Relaxed surfaces of Li4Sr3La5O12 (Pm)

Miller indices refer to the conventional cell with roughly a = 7.0 Å, b = 3.7 Å, c = 13.0 Å, beta = 90.0°. A slab's termination, or an adsorbate's site, needn't be the most stable one. Unless it was free, the lattice is the bulk crystal's, which may come from another functional.

A (212) slab (25 La, 20 Li, 60 O and 15 Sr atoms), relaxed in r2SCAN+rVV10 with the first 44 atoms held:
120
Lattice="10.1675 0 0 -4.5988 14.2482 0 0 0 27.4012" pbc="T T F"
O 2.476 4.067 11.662
O -2.355 11.208 11.681
O 7.685 3.977 11.776
O 2.841 11.279 11.84
Sr 5.084 4.424 11.876
La -0.005 4.464 11.885
Sr 0.236 11.546 11.866
La 5.325 11.565 11.881
Li 2.777 13.18 12.488
Li -2.306 13.337 12.549
Li 2.532 6.37 12.605
Li 7.632 6.395 12.632
La -0.25 0.886 13.231
La 4.84 0.866 13.231
La 5.084 8.02 13.244
O 2.297 1.146 13.336
Sr -0.007 8.068 13.254
O -2.618 8.312 13.266
O 7.377 1.265 13.377
O 2.589 8.331 13.419
O 6.243 5.742 13.744
O 1.144 5.784 13.742
O -3.725 12.899 13.706
O 1.407 12.945 13.78
O -0.313 3.167 14.026
O 5.024 10.308 14.045
O 4.897 3.077 14.14
Sr 2.296 3.524 14.24
La 7.374 3.564 14.249
O 0.053 10.379 14.204
Sr -2.553 10.646 14.231
La 2.537 10.665 14.245
Li -0.011 12.28 14.852
Li 5.073 12.437 14.913
Li -0.256 5.47 14.969
Li 4.843 5.495 14.997
La 2.295 7.12 15.608
Sr 7.372 7.168 15.618
O 4.761 7.412 15.63
La -2.548 14.214 15.595
La 2.53 14.234 15.595
O 9.676 0.246 15.701
O 4.589 0.365 15.742
O -0.199 7.431 15.783
Li 7.671 1.177 7.877
Li 2.759 8.301 7.904
Li -2.354 8.387 7.874
La 0.325 2.572 8.626
La 5.172 2.722 8.648
La 0.464 9.94 8.609
Sr 5.416 9.871 8.603
O 2.901 10.072 8.611
O 8.106 2.814 8.676
O -1.993 10.102 8.663
O 2.876 3.037 8.794
O 6.444 0.529 9.06
O 1.785 7.439 9.166
O 6.927 7.525 9.189
O 1.512 0.385 9.327
O 5.342 4.794 9.411
Sr 7.916 5.25 9.407
O 0.379 12.031 9.382
Sr 2.942 12.444 9.384
O 0.356 4.671 9.476
O 5.624 12.033 9.543
La -2.181 12.436 9.5
La 2.697 5.338 9.553
Li 5.359 6.735 9.828
Li 0.431 13.921 9.896
Li 5.462 13.916 9.901
Li 0.221 7.288 10.164
O 0.175 9.237 10.79
La 2.567 1.729 10.917
La 7.628 1.741 10.857
O 5.055 2.137 10.942
La -2.334 8.871 10.873
Sr 2.843 8.918 10.893
O 0.001 2.182 10.999
O 5.381 9.332 11.069
O -0.895 13.78 11.325
O -1.073 6.617 11.4
O 3.982 6.641 11.365
O 4.188 13.851 11.378
O 3.395 4.882 16.089
O 8.499 4.928 16.097
O 3.61 12.029 16.093
O -1.434 12.081 16.147
O 7.106 2.22 16.334
O 2.232 9.362 16.392
O 2.053 2.149 16.489
Sr -0.541 2.687 16.565
La 4.57 2.742 16.638
La -0.267 9.812 16.62
Sr 4.797 9.78 16.618
O -2.75 9.431 16.652
Li 2.165 4.821 17.533
Li 7.175 4.844 17.49
Li -2.785 11.783 17.519
Li 2.32 11.875 17.547
O 2.196 13.818 17.933
La -0.379 6.207 17.974
O 1.992 6.685 17.958
La -0.184 13.409 17.993
La 4.888 13.372 18.016
O -2.876 13.83 17.962
O 5.708 4.028 18.145
Sr 4.669 6.289 18.091
O 7.228 6.694 18.09
O 0.711 11.233 18.137
O 0.689 4.029 18.25
O 5.852 11.249 18.415
O 9.496 1.301 18.713
O 4.137 1.388 18.66
O -0.559 8.429 18.691
La 1.69 1.849 18.771
Sr 6.914 1.853 18.81
La 7.221 8.801 18.84
O 4.732 8.622 18.894
Sr 1.988 8.93 18.881
Li 4.824 10.339 19.589

A (001) slab (5 La, 4 Li, 12 O and 3 Sr atoms), relaxed in r2SCAN+rVV10 with the first 8 atoms held:
24
Lattice="3.765 0 0 0 6.832 0 0 0 26.8857" pbc="T T F"
La 1.883 1.702 12.041
La 1.883 5.127 12.022
O 0 3.418 12.321
O 0 6.829 12.447
O 1.883 5.213 14.412
O 1.883 1.61 14.456
Sr 0 3.416 14.866
La 0 6.824 14.906
O 0 3.306 7.942
O 0 0.108 7.965
La 1.883 1.72 8.228
Sr 1.883 5.119 8.158
Li 0 6.822 9.92
Li 0 3.416 9.988
O 1.883 3.349 10.125
O 1.883 0.046 10.17
O 0 1.709 16.793
O 0 5.123 16.782
Li 1.883 1.688 16.971
Li 1.883 5.134 16.996
La 0 3.402 18.679
Sr 0 6.824 18.788
O 1.883 1.817 18.972
O 1.883 4.993 18.967

A (101) slab (10 La, 8 Li, 24 O and 6 Sr atoms), relaxed in r2SCAN+rVV10 with the first 19 atoms held:
48
Lattice="3.765 0 0 0 14.972 0 0 0 27.5288" pbc="T T F"
O 0 8.302 11.488
Li 1.883 8.107 11.579
O 0 3.582 11.875
La 0 10.722 12.137
La 1.883 14.052 12.348
O 1.883 6.258 12.393
Li 0 1.572 12.99
O 1.883 1.552 12.958
O 1.883 11.862 13.369
Sr 1.883 4.057 13.632
Sr 0 7.292 13.896
O 0 14.587 14.002
O 0 9.819 14.524
Li 1.883 9.688 14.581
O 0 5.111 15.118
Sr 0 12.323 15.164
La 1.883 0.662 15.386
O 1.883 7.839 15.627
Li 0 3.282 15.95
Sr 0 4.143 7.835
O 0 11.613 8.352
Li 1.883 6.472 8.454
O 0 6.866 8.675
O 0 2.221 9.13
Sr 0 9.283 9.136
La 1.883 12.48 9.275
Li 0 0.362 9.413
O 1.883 4.724 9.383
O 1.883 14.932 10.061
O 1.883 10.339 10.44
La 1.883 2.441 10.517
La 0 5.791 10.845
O 0 12.865 11.179
O 1.883 3.109 16.101
O 1.883 13.607 16.423
La 1.883 5.642 16.673
O 0 1.096 16.991
La 0 9.021 17.012
O 0 11.461 17.614
O 0 6.663 18.127
Li 1.883 11.041 18.211
La 0 13.881 18.16
La 1.883 2.202 18.394
O 1.883 9.161 18.387
O 1.883 4.494 18.879
Li 0 4.928 19.07
O 1.883 14.951 19.1
Sr 1.883 7.273 19.707

A (211) slab (25 La, 20 Li, 60 O and 15 Sr atoms), relaxed in r2SCAN+rVV10 with the first 44 atoms held:
120
Lattice="10.1675 0 0 2.7804 13.556 0 0 0 28.011" pbc="T T F"
La 5.326 2.35 11.878
La 10.416 2.33 11.882
O 7.874 2.624 11.937
O 2.786 2.749 11.957
O 5.264 4.735 12.263
O 10.474 4.666 12.392
Sr 7.872 5.124 12.412
La 2.783 5.165 12.414
O 6.45 0.232 12.736
O 1.415 0.29 12.801
Li 5.32 7.167 12.79
Li 10.42 7.196 12.813
La 7.872 8.903 13.132
Sr 2.781 8.952 13.134
O 10.338 9.194 13.103
O 5.378 9.24 13.25
O 7.813 11.296 13.522
Sr 10.403 11.661 13.646
O 2.841 11.393 13.666
La 5.325 11.682 13.657
O 9.031 6.747 14.022
O 3.933 6.789 14.013
Li 2.777 13.378 13.973
Li 7.862 13.544 14.005
La 2.538 1.876 14.364
La 7.628 1.857 14.367
O 5.085 2.151 14.422
O 10.165 2.275 14.442
O 2.476 4.261 14.749
O 7.685 4.193 14.877
Sr 5.084 4.65 14.897
La 10.162 4.691 14.899
O 6.442 13.314 15.221
Li 2.532 6.693 15.275
Li 7.632 6.722 15.299
O 11.574 13.372 15.286
La 5.084 8.429 15.617
Sr 10.16 8.479 15.619
O 7.55 8.721 15.588
O 2.589 8.766 15.735
O 5.024 10.822 16.007
La 2.537 11.208 16.142
Sr 7.615 11.187 16.131
O 10.22 10.92 16.152
Li 5.55 8.28 7.817
Li 10.654 8.315 7.804
O 7.248 1.097 8.22
O 5.76 10.106 8.227
Sr 8.263 9.925 8.284
La 3.259 10.005 8.295
O 11.017 10.134 8.266
O 3.266 12.262 8.618
Sr 5.776 12.497 8.642
Li 5.511 0.676 8.706
La 10.848 12.623 8.697
O 8.385 12.242 8.773
Li 0.344 1.036 8.996
O 4.608 7.633 9.208
O 9.682 7.766 9.234
La 7.991 2.816 9.401
La 3.053 2.929 9.413
O 0.703 2.941 9.53
O 5.588 3.301 9.665
O 8.062 5.172 9.907
Sr 10.569 5.535 9.852
O 3.101 5.137 10.011
La 5.589 5.635 9.97
Li 2.979 7.136 10.006
O 4.095 0.849 10.14
Li 8.132 7.138 10.064
O 9.253 0.738 10.295
O 2.971 9.802 10.535
La 10.676 9.343 10.661
Sr 5.596 9.374 10.681
O 8.174 9.841 10.782
O 10.599 11.859 10.988
O 5.625 11.902 11.143
Sr 3.028 12.193 11.175
La 8.086 12.178 11.174
Li 2.79 0.33 11.46
Li 7.877 0.391 11.511
O 1.69 7.206 11.536
O 6.778 7.243 11.565
O 6.178 6.298 16.455
O 11.294 6.343 16.455
Li 10.144 12.956 16.484
Li 5.055 13.096 16.539
La 4.817 1.337 16.869
La 9.9 1.394 16.85
O 2.246 1.628 16.911
O 7.37 1.727 16.918
O 9.869 3.734 17.149
O 4.821 3.672 17.343
Sr 2.237 4.235 17.312
La 7.334 4.268 17.373
O 8.726 12.951 17.729
Li 9.967 6.486 17.836
O 3.649 12.837 17.82
Li 4.932 6.458 17.89
O 4.797 8.34 17.977
La 2.378 7.943 18.127
O 10.078 8.364 18.148
Sr 7.484 8.006 18.187
O 2.308 10.304 18.409
O 8.468 5.816 18.609
O 7.44 10.49 18.569
Sr 4.928 10.623 18.592
La 9.947 10.684 18.6
O 3.44 5.832 18.748
Li 7.541 12.337 19.006
O 9.586 1.551 19.223
Li 12.516 12.16 19.157
La 7.247 0.961 19.323
La 1.957 1.083 19.346
O 4.315 1.424 19.257
O 6.836 3.325 19.6
La 4.47 3.768 19.636
O 1.988 3.263 19.658
Sr 9.662 3.885 19.676
O 10.792 12.446 19.733

A (21-1) slab (25 La, 20 Li, 60 O and 15 Sr atoms), relaxed in r2SCAN+rVV10 with the first 44 atoms held:
120
Lattice="10.1675 0 0 -2.7964 13.5527 0 0 0 28.0795" pbc="T T F"
La -0.251 11.68 11.942
Sr 4.826 11.656 11.939
O 2.236 11.271 11.958
O 7.432 11.415 12.057
O 4.761 9.162 12.339
La 2.295 8.902 12.473
Sr 7.372 8.948 12.456
O -0.199 9.259 12.459
O 3.662 0.219 12.798
O 8.794 0.297 12.838
Li -0.256 7.161 12.791
Li 4.843 7.197 12.802
O -0.313 4.706 13.193
Sr 2.296 5.122 13.189
La 7.374 5.161 13.175
O 4.897 4.689 13.338
O 7.377 2.745 13.636
La -0.25 2.345 13.71
La 4.84 2.329 13.72
O 2.297 2.622 13.663
Li 7.376 0.292 14.099
Li 2.293 0.457 14.069
O 3.455 7.223 14.091
O 8.523 7.258 14.068
O -0.552 11.742 14.443
Sr 2.038 12.126 14.425
La 7.128 12.15 14.427
O 4.644 11.885 14.542
O 1.973 9.633 14.824
Sr 4.584 9.419 14.942
O 7.18 9.729 14.944
La -0.493 9.373 14.959
O 0.873 0.69 15.284
O 6.005 0.768 15.323
Li 7.123 7.632 15.277
Li 2.055 7.668 15.288
O 7.066 5.176 15.679
Sr -0.493 5.593 15.675
La 4.586 5.632 15.661
O 2.109 5.159 15.823
O -0.492 3.093 16.149
O 4.589 3.216 16.122
La 2.051 2.799 16.206
La 7.129 2.816 16.196
Li 5.165 5.725 7.923
O 5.306 3.904 8.295
O 1.681 13.001 8.301
La 2.763 4.217 8.417
Sr 7.967 4.251 8.368
O 0.395 3.739 8.473
La 5.304 1.443 8.725
La 0.201 1.511 8.773
O 8.055 1.807 8.812
O 2.871 2.033 8.815
Li -0.05 12.73 8.915
Li 4.922 12.769 9.086
O 4.012 6.348 9.182
O -1.091 6.242 9.497
O 5.002 10.859 9.511
Sr 7.57 11.087 9.456
La 2.452 11.202 9.481
O 0.022 10.912 9.685
Sr -0.145 8.457 9.904
La 5.034 8.518 9.937
O 7.454 8.813 9.994
Li 2.497 6.956 10.132
O 2.587 8.855 10.052
Li 7.538 6.925 10.209
O -1.38 13.4 10.235
O 3.692 13.335 10.344
O 2.525 4.207 10.712
Sr 5.127 4.68 10.764
La 0.017 4.761 10.755
O 7.658 4.128 10.887
O 0.035 2.215 11.125
La 2.539 1.828 11.223
La 7.639 1.815 11.225
O 5.068 2.108 11.158
Li 5.092 0.017 11.566
O 1.217 6.809 11.617
Li 7.369 13.379 11.568
O 6.26 6.749 11.656
O 0.622 7.66 16.544
O 5.733 7.7 16.541
Li 4.574 0.771 16.586
Li 9.684 0.793 16.658
Sr -0.758 12.615 16.91
O 6.804 12.264 16.968
O 1.853 12.424 17.042
La 4.347 12.634 16.954
O -0.822 10.191 17.3
Sr 1.735 9.851 17.369
O 4.365 10.295 17.406
La 6.864 9.797 17.455
O 3.174 1.285 17.759
O 8.319 1.206 17.931
Li 4.438 7.579 17.946
O 4.274 5.639 18.047
Li -0.741 7.672 17.977
La 1.864 6.131 18.127
O -0.672 5.619 18.17
Sr 6.96 6.038 18.188
O 6.899 3.613 18.439
O 1.677 3.674 18.502
La -0.666 3.412 18.612
La 4.379 3.285 18.683
O 2.876 8.145 18.711
O 7.907 8.202 18.913
Li 1.932 1.108 19.143
Li 6.952 1.787 19.236
O 3.995 12.434 19.341
O -1.027 12.792 19.413
La 1.635 13.079 19.386
Sr 6.573 12.868 19.508
La 3.892 10.183 19.741
O 5.221 1.606 19.836
Sr -0.809 10.422 19.772
O 6.361 10.442 19.8
O 1.572 10.757 19.766
Li 6.921 8.775 20.288

A (21-1) slab (25 La, 20 Li, 60 O and 15 Sr atoms), relaxed in r2SCAN+rVV10 with the first 44 atoms held:
120
Lattice="10.1675 0 0 -2.7964 13.5527 0 0 0 28.0334" pbc="T T F"
O -0.552 11.742 11.912
Sr 2.038 12.126 11.893
La 7.128 12.15 11.895
O 4.644 11.885 12.01
O 1.973 9.633 12.292
La -0.493 9.373 12.427
Sr 4.584 9.419 12.41
O 7.18 9.729 12.413
Li 7.123 7.632 12.745
O 0.873 0.69 12.752
O 6.005 0.768 12.791
Li 2.055 7.668 12.756
O 7.066 5.176 13.147
Sr -0.493 5.593 13.143
La 4.586 5.632 13.129
O 2.109 5.159 13.292
O -0.492 3.093 13.617
O 4.589 3.216 13.59
La 2.051 2.799 13.674
La 7.129 2.816 13.664
Li 9.672 0.928 14.023
O 0.666 7.693 14.045
O 5.735 7.728 14.022
Li 4.588 0.762 14.053
O 6.827 12.212 14.397
Sr -0.75 12.597 14.379
La 4.339 12.621 14.381
O 1.855 12.356 14.496
O -0.815 10.103 14.778
La 6.886 9.843 14.913
Sr 1.795 9.889 14.896
O 4.392 10.2 14.898
O 8.252 1.16 15.238
Li -0.734 8.138 15.242
Li 4.334 8.103 15.231
O 3.217 1.238 15.277
O 4.278 5.647 15.633
La 1.797 6.102 15.615
Sr 6.886 6.063 15.628
O -0.68 5.63 15.777
La 4.34 3.287 16.149
O 6.888 3.564 16.103
O 1.8 3.687 16.076
La 9.43 3.27 16.16
O -1.136 13.414 8.252
O 2.539 4.215 8.354
O 7.86 4.265 8.421
Sr 5.053 4.73 8.359
La 0.205 4.791 8.396
La 2.497 1.878 8.695
La 7.651 2.07 8.682
O 5.324 2.298 8.779
O 0.125 2.532 8.79
Li 7.304 13.17 8.869
Li 2.129 13.229 9.02
O 1.195 6.834 9.335
O 6.249 6.714 9.409
O 2.214 11.33 9.449
Sr 4.765 11.554 9.421
La -0.337 11.66 9.441
O 7.374 11.363 9.653
La 2.225 8.935 9.9
Sr 7.225 8.924 9.868
O 4.644 9.267 9.928
O -0.236 9.33 10.01
O 8.78 0.322 10.182
Li -0.33 7.435 10.154
Li 4.756 7.395 10.194
O 3.719 0.248 10.3
O -0.237 4.673 10.708
Sr 2.364 5.16 10.74
La 7.415 5.234 10.662
O 4.876 4.61 10.843
O 7.427 2.705 11.082
La -0.242 2.32 11.164
La 4.866 2.294 11.162
O 2.307 2.558 11.161
Li 7.386 0.318 11.512
Li 2.311 0.509 11.521
O 3.499 7.231 11.634
O 8.565 7.286 11.575
O 8.035 8.132 16.528
O 2.898 8.176 16.48
Li 1.799 1.246 16.553
Li 6.899 1.317 16.592
O 4.023 12.75 16.922
La 1.574 13.133 16.894
Sr 6.632 13.108 16.853
O -0.915 12.882 17.044
O 6.57 10.695 17.25
Sr -1.031 10.32 17.351
La 4.103 10.262 17.372
O 1.596 10.763 17.417
O 0.414 1.765 17.71
O 5.485 1.674 17.849
O 1.456 6.123 18.009
Li 1.611 8.07 17.974
Li 6.648 8.097 17.994
O 6.685 6.064 18.105
Sr 4.147 6.5 18.132
La -0.935 6.558 18.089
O 4.074 4.063 18.408
O 9.061 4.151 18.455
La 1.598 3.748 18.642
La 6.704 3.881 18.569
O 5.062 8.657 18.784
O 0.039 8.625 18.872
Li 9.334 1.629 19.078
Li 4.137 2.218 19.184
O 1.267 12.957 19.32
O 6.433 13.301 19.377
Sr 3.864 13.428 19.41
La -1.167 13.525 19.368
La 1.321 10.778 19.724
Sr 6.482 10.941 19.741
O 2.402 2.028 19.803
O 3.721 10.981 19.754
O -1.187 11.075 19.83
Li -1.066 9.222 20.203
Li 4.192 9.222 20.241

A (212) slab (25 La, 20 Li, 60 O and 15 Sr atoms), relaxed in r2SCAN+rVV10 with the first 40 atoms held:
120
Lattice="10.1675 0 0 -4.5988 14.2482 0 0 0 26.8637" pbc="T T F"
Li 5.574 1.632 11.806
Li 0.491 1.788 11.867
Li 0.73 9.07 11.923
Li 5.829 9.095 11.951
La 3.037 3.566 12.549
La 8.115 3.586 12.549
La 3.281 10.72 12.562
Sr -1.81 10.768 12.572
O 5.747 11.012 12.584
O 0.494 3.846 12.654
O 5.575 3.965 12.695
O 0.787 11.031 12.737
O 9.238 1.351 13.024
O 4.203 1.397 13.098
O 4.441 8.442 13.062
O -0.658 8.484 13.061
O 8.052 5.867 13.344
O 3.222 13.008 13.363
O 3.095 5.777 13.458
O -1.749 13.079 13.522
Sr 5.812 13.345 13.549
Sr 0.493 6.224 13.558
La 5.572 6.264 13.567
La 0.735 13.365 13.563
Li 2.785 0.732 14.171
Li 7.87 0.889 14.231
Li -2.059 8.17 14.287
Li 3.041 8.195 14.315
La 0.249 2.666 14.913
La 5.326 2.686 14.913
La 0.493 9.82 14.927
Sr 5.57 9.868 14.936
O 2.959 10.112 14.948
O 7.874 2.946 15.019
O 2.786 3.065 15.06
O -2.001 10.131 15.101
O 6.45 0.451 15.388
O 1.652 7.542 15.427
O 6.721 7.584 15.425
O 1.415 0.497 15.462
La -1.608 5.29 7.989
La 3.509 5.366 8.019
Sr 3.67 12.444 7.97
La -1.193 12.524 7.96
O 1.085 12.905 8.025
O 1.139 5.716 8.122
O 6.258 5.653 8.133
O -3.767 12.929 8.096
O -0.414 3.153 8.599
O 4.607 3.234 8.578
O -0.066 10.085 8.611
O 3.219 0.431 8.726
Sr 5.722 0.929 8.743
O 3.525 7.502 8.748
O 4.958 10.246 8.667
O 8.4 0.471 8.833
La 0.639 0.84 8.802
O -1.453 7.353 8.79
Sr 6.069 8.036 8.805
La 0.898 8.031 8.875
Li 3.212 2.292 9.257
Li 8.284 2.315 9.281
Li 3.507 9.389 9.306
Li -1.563 10.015 9.611
La 6.04 11.589 10.126
La 0.767 4.449 10.174
La 5.821 4.442 10.185
Sr 1.061 11.609 10.189
O -1.602 11.923 10.174
O 3.243 4.891 10.342
O 8.354 4.899 10.351
O 3.552 12.065 10.436
O 1.911 2.283 10.649
O 7.013 2.312 10.713
O -2.882 9.319 10.731
O 2.197 9.349 10.732
O 0.649 6.819 10.997
O -4.168 14.027 10.968
La 8.085 0.013 11.201
O 5.892 6.708 11.162
Sr 3.273 7.144 11.246
La -1.821 7.173 11.22
O 1.01 14.013 11.199
Sr -1.588 14.224 11.187
O 5.291 4.904 15.707
O 0.425 12.06 15.779
O 0.287 4.857 15.862
La 2.802 5.422 15.897
Sr 7.844 5.379 15.862
La -2.043 12.482 15.916
Sr 2.998 12.478 15.9
O 5.627 12.171 16.017
Li -4.578 14.216 16.73
Li 5.114 0.218 16.868
Li 0.336 7.435 16.93
Li 5.383 7.446 16.947
O 5.009 2.171 17.246
O 0.156 9.32 17.244
La 2.625 1.808 17.311
La 7.721 1.79 17.306
O -0.031 2.299 17.288
La -2.204 8.918 17.328
Sr 2.864 8.938 17.395
O 5.407 9.378 17.381
O 3.821 6.663 17.615
O -1.143 13.881 17.629
O -1.253 6.724 17.667
O 3.984 13.965 17.685
O 7.725 4.106 18.143
O 2.441 4.16 18.091
La 0.01 4.434 18.12
O -2.352 11.26 18.115
Sr 5.181 4.391 18.162
O 2.899 11.312 18.205
La 5.335 11.448 18.199
Sr 0.38 11.463 18.221
Li 2.817 5.875 18.903
Li 7.829 5.901 18.88
Li -2.041 12.974 18.931
Li 3.001 13.071 18.907

A (211) slab (25 La, 20 Li, 60 O and 15 Sr atoms), relaxed in r2SCAN+rVV10 with the first 44 atoms held:
120
Lattice="10.1675 0 0 2.7804 13.556 0 0 0 28.0732" pbc="T T F"
La 5.084 8.429 11.917
Sr 10.16 8.479 11.918
O 7.55 8.721 11.888
O 2.589 8.766 12.035
O 5.024 10.822 12.307
La 2.537 11.208 12.441
Sr 7.615 11.187 12.431
O 10.22 10.92 12.451
O 6.243 6.273 12.807
O 11.312 6.315 12.798
Li 10.156 12.905 12.758
Li 5.073 13.07 12.79
La 9.917 1.402 13.148
La 4.84 1.383 13.152
O 2.297 1.677 13.207
O 7.377 1.801 13.227
O 9.855 3.788 13.533
O 4.897 3.719 13.662
Sr 2.296 4.176 13.682
La 7.374 4.217 13.684
O 3.654 12.841 14.006
Li 4.843 6.249 14.083
Li 9.911 6.219 14.06
O 8.786 12.899 14.071
La 2.295 7.956 14.402
Sr 7.372 8.005 14.404
O 4.761 8.247 14.373
O 9.969 8.293 14.52
O 2.236 10.348 14.792
O 7.432 10.446 14.936
Sr 4.826 10.713 14.916
La 9.916 10.734 14.926
Li 7.368 12.431 15.243
O 3.455 5.8 15.292
O 8.523 5.841 15.283
Li 12.453 12.596 15.275
La 2.051 0.909 15.637
La 7.129 0.928 15.634
O 9.676 1.203 15.692
O 4.589 1.328 15.712
O 7.066 3.314 16.019
O 2.109 3.245 16.147
La 4.586 3.744 16.169
Sr 9.675 3.703 16.167
Li 7.666 0.752 7.816
La 10.542 2.224 8.304
La 5.165 2.341 8.311
O 8.151 2.463 8.353
O 2.893 2.689 8.411
O 1.825 7.033 8.505
Sr 7.918 4.922 8.63
O 5.429 4.467 8.673
O 10.524 4.375 8.779
La 2.787 5.152 8.774
Li 10.306 7.402 8.964
Li 5.114 7.458 9.033
O 6.478 0.315 9.133
O 1.51 0.26 9.406
Sr 2.624 9.006 9.414
La 7.884 9.042 9.487
O 5.412 9.254 9.567
O 10.21 9.296 9.553
O 7.752 11.269 9.931
La 5.22 11.668 9.943
Sr 10.314 11.674 9.861
O 2.856 11.336 10.103
Li 7.818 13.199 10.112
Li 12.866 13.214 10.146
O 8.936 6.728 10.189
O 4.102 6.789 10.404
La 7.637 1.832 10.672
La 2.572 1.855 10.739
O 5.067 2.221 10.712
O 10.192 2.297 10.775
O 2.493 4.345 11.058
O 7.723 4.194 11.172
Sr 5.135 4.682 11.189
La 10.166 4.716 11.157
Li 2.532 6.644 11.49
Li 7.592 6.688 11.509
O 6.473 13.312 11.521
O 11.569 13.384 11.571
O 5.988 12.45 16.538
O 11.002 12.374 16.495
Li 7.136 5.738 16.609
Li 2.071 5.791 16.654
La 9.664 7.433 16.91
Sr 4.539 7.509 16.92
O 1.985 7.766 16.876
O 7.108 7.753 17.052
O 9.594 9.78 17.305
La 7.104 10.301 17.391
Sr 12.146 10.259 17.407
O 4.608 9.992 17.475
O 10.701 5.367 17.643
O 5.812 5.326 17.92
Li 4.589 12.352 17.891
Li 9.715 12.429 17.947
O 1.768 0.814 18.03
O 6.839 0.811 17.988
La 4.429 0.455 18.145
La 9.53 0.476 18.168
O 4.355 2.807 18.394
O 9.46 2.769 18.545
Sr 6.989 3.109 18.62
La 1.773 3.268 18.604
O 8.097 11.927 18.673
O 3.069 11.999 18.972
Li 9.653 5.393 19.148
Li 4.407 4.627 19.163
O 9.176 7.24 19.326
La 6.767 7.106 19.363
O 4.376 7.708 19.405
Sr 1.944 7.13 19.467
O 2.69 4.931 19.625
O 6.758 9.356 19.669
Sr 9.341 9.737 19.806
La 4.374 9.865 19.765
O 11.94 9.592 19.868
Li 12.08 11.38 20.229

A (10-1) slab (10 La, 8 Li, 24 O and 6 Sr atoms), relaxed in r2SCAN+rVV10 with the first 19 atoms held:
48
Lattice="3.765 0 0 0 14.9611 0 0 0 28.7609" pbc="T T F"
La 1.883 10.941 12.06
La 0 7.6 12.256
O 0 0.535 12.385
Li 1.883 5.012 12.842
O 0 5.135 12.915
O 0 9.787 13.381
La 0 2.652 13.568
Sr 1.883 14.345 13.795
O 1.883 7.264 13.901
O 1.883 11.781 14.44
Li 0 12.01 14.518
O 1.883 1.675 14.86
La 1.883 9.372 15.084
Sr 0 6.076 15.322
O 0 13.753 15.518
Li 1.883 3.415 15.888
O 0 3.602 15.993
O 0 8.34 16.484
Sr 0 1.056 16.577
O 1.883 10.442 8.222
Li 0 0.573 8.266
O 1.883 14.687 8.569
Sr 0 9.324 9.091
La 1.883 12.461 9.092
O 0 1.959 9.606
Li 1.883 7.045 9.926
O 0 6.604 10.016
O 0 11.454 10.448
Sr 0 4.19 10.519
La 1.883 0.995 10.623
O 1.883 8.695 11.033
O 1.883 13.361 11.468
Li 0 13.596 11.509
O 1.883 3.21 11.893
La 1.883 12.804 16.86
O 1.883 5.521 17.131
O 1.883 10.397 17.398
Li 0 10.141 17.51
O 1.883 0.038 17.985
La 0 4.46 18.242
La 1.883 7.695 18.286
O 0 12.467 18.53
Li 1.883 1.76 18.871
O 0 2.2 18.935
O 0 6.619 19.074
La 0 14.503 19.759
Sr 1.883 11.367 19.895
O 1.883 13.615 20.671

A (20-3) slab (20 La, 16 Li, 48 O and 12 Sr atoms), relaxed in r2SCAN+rVV10 with the first 40 atoms held:
96
Lattice="3.765 0 0 0 33.5915 0 0 0 26.5071" pbc="T T F"
La 0 6.769 11.681
La 1.883 15.182 11.7
Sr 0 23.592 11.712
Sr 1.883 32.002 11.707
Li 1.883 4.118 11.788
Li 1.883 20.873 11.786
O 0 4.225 11.883
Li 0 12.645 11.894
O 1.883 12.666 11.862
O 0 21.038 11.924
O 1.883 29.363 11.877
Sr 0 18.429 12.037
Li 0 29.575 11.995
La 0 1.665 12.075
La 1.883 10.09 12.093
La 1.883 26.877 12.075
O 1.883 0.47 13.169
O 1.883 6.141 13.238
O 0 8.716 13.183
O 0 14.511 13.237
O 1.883 17.097 13.27
O 0 25.609 13.264
O 0 31.108 13.294
O 1.883 22.857 13.413
Sr 0 4.715 14.42
Sr 1.883 13.124 14.416
La 0 21.483 14.389
La 1.883 29.896 14.409
Li 1.883 1.995 14.495
Li 1.883 18.832 14.496
O 0 2.16 14.632
O 1.883 10.485 14.585
O 0 18.939 14.591
Li 0 27.358 14.602
O 1.883 27.38 14.57
Li 0 10.697 14.704
Sr 0 33.143 14.746
La 1.883 7.999 14.783
La 0 16.379 14.784
La 1.883 24.804 14.801
O 0 1.627 8.153
O 0 18.714 8.2
O 1.883 10.322 8.255
O 1.883 27.03 8.273
La 1.883 0.587 8.905
Sr 0 9.066 8.923
Sr 1.883 17.445 8.879
La 0 25.863 8.958
O 1.883 14.55 9.239
O 0 22.986 9.198
O 1.883 31.46 9.175
O 0 6.184 9.294
Li 1.883 6.646 9.283
Li 0 15.01 9.276
Li 1.883 23.408 9.302
Li 0 31.787 9.345
Sr 0 3.735 9.357
La 1.883 12.185 9.386
La 0 20.533 9.382
La 1.883 29.126 9.427
O 1.883 19.467 10.442
O 1.883 2.474 10.489
O 1.883 24.964 10.503
O 0 33.384 10.547
O 0 16.406 10.613
O 0 27.535 10.586
O 1.883 8.063 10.67
O 0 10.873 10.688
O 1.883 15.161 15.857
O 0 23.486 15.885
O 1.883 31.791 15.945
O 1.883 3.976 16.039
O 0 6.752 15.962
O 0 12.127 16.024
O 1.883 20.803 15.979
O 0 29.107 16.001
La 0 2.502 17.014
La 1.883 11.078 17.11
Sr 0 19.432 17.072
Sr 1.883 27.818 17.109
Li 1.883 33.377 17.129
Li 0 8.21 17.23
Li 1.883 16.573 17.191
O 0 17.035 17.19
Li 0 24.986 17.209
O 1.883 25.284 17.246
O 0 0.178 17.257
O 1.883 8.611 17.264
La 1.883 5.698 17.552
Sr 0 14.158 17.577
La 1.883 22.577 17.593
La 0 30.961 17.565
O 0 4.596 18.25
O 1.883 12.896 18.283
O 0 21.567 18.32
O 1.883 29.918 18.316
